Relaxed structures: In0.3125Ga0.6875As0.1875Sb0.8125/Al0.75Ga0.25As0.0625Sb0.9375 on GaSb(001)

Each layer is strained to the substrate's lattice, and an alloy is one quasirandom cell.

A superlattice of the two layers (Al19As5Ga20In9Sb43), relaxed in r2SCAN:
96
Lattice="8.6394 0 0 0 8.6394 0 0 0 36.9909" pbc="T T T"
In 4.392 4.364 0.842
In 0.052 8.636 0.779
In 4.265 8.605 0.754
Ga 8.578 4.364 0.86
As 6.578 4.416 2.318
Sb 2.079 4.33 2.436
Sb 6.474 8.552 2.392
Sb 2.163 0.008 2.578
Ga 6.504 6.371 3.831
In 6.512 2.272 3.862
Ga 2.138 2.22 4.036
Ga 2.148 6.436 4.017
Sb 4.389 6.423 5.424
Sb 4.292 2.204 5.537
Sb 8.578 6.439 5.456
Sb 0.035 2.191 5.611
Ga 4.354 8.602 6.943
Ga 8.616 8.578 6.991
Ga 4.433 4.349 7.052
Ga 8.526 4.376 7.096
Sb 2.178 4.427 8.429
As 6.459 4.353 8.508
Sb 2.174 8.519 8.46
Sb 6.476 8.634 8.524
Ga 6.489 2.288 9.905
In 2.129 2.184 10.024
Ga 6.406 6.383 9.983
Ga 2.248 6.435 10.071
As 4.344 6.424 11.392
Sb 4.444 2.193 11.522
Sb 8.627 6.368 11.485
Sb 8.496 2.304 11.609
In 4.345 8.493 13.004
In 4.395 4.448 13.139
In 8.612 8.613 13.101
Ga 8.537 4.388 13.224
Sb 2.08 4.341 14.731
As 6.545 4.463 14.684
Sb 6.45 8.509 14.781
Sb 2.184 8.627 14.771
In 6.474 2.282 16.172
Ga 2.17 2.177 16.257
Ga 6.503 6.36 16.259
Ga 2.139 6.468 16.285
Sb 0.067 2.167 17.841
Sb 4.255 2.189 17.849
Sb 4.326 6.431 17.772
Sb 8.634 6.453 17.815
Al 4.324 8.609 19.307
Al 8.633 8.622 19.342
Al 0.023 4.32 19.378
Al 4.295 4.334 19.382
Sb 2.16 4.333 20.936
Sb 6.477 4.323 20.888
Sb 2.168 8.613 20.872
Sb 6.469 8.624 20.88
Al 2.161 2.141 22.417
Al 6.477 2.154 22.415
Ga 6.472 6.473 22.43
Al 2.171 6.487 22.464
Sb 4.322 2.151 23.953
Sb 8.636 2.16 23.95
Sb 4.338 6.478 24.005
Sb 8.623 6.474 23.962
Al 4.327 0.022 25.525
Al 8.63 0.001 25.487
Al 4.324 4.288 25.519
Ga 8.632 4.316 25.485
Sb 2.14 0.021 27.03
Sb 6.498 0.016 27.047
Sb 2.134 4.293 27.029
Sb 6.504 4.295 27.046
Al 2.152 6.479 28.522
Ga 6.489 6.48 28.53
Al 2.05 2.154 28.614
Ga 6.57 2.151 28.604
Sb 4.326 2.147 30.045
As 8.629 2.15 30.03
Sb 4.326 6.492 30.051
Sb 8.634 6.484 30.051
Al 8.623 4.201 31.445
Al 8.636 0.113 31.475
Al 4.321 0.006 31.612
Al 4.335 4.314 31.554
Sb 2.127 4.287 33.003
Sb 2.109 0.037 33.096
Sb 6.529 0.02 33.09
Sb 6.512 4.297 33.052
Al 2.113 6.438 34.542
Al 2.132 2.21 34.64
Al 6.504 2.175 34.639
Ga 6.542 6.464 34.574
Sb 4.32 6.455 36.001
Sb 4.321 2.189 36.11
Sb 8.633 2.288 36.214
Sb 0.016 6.387 36.156
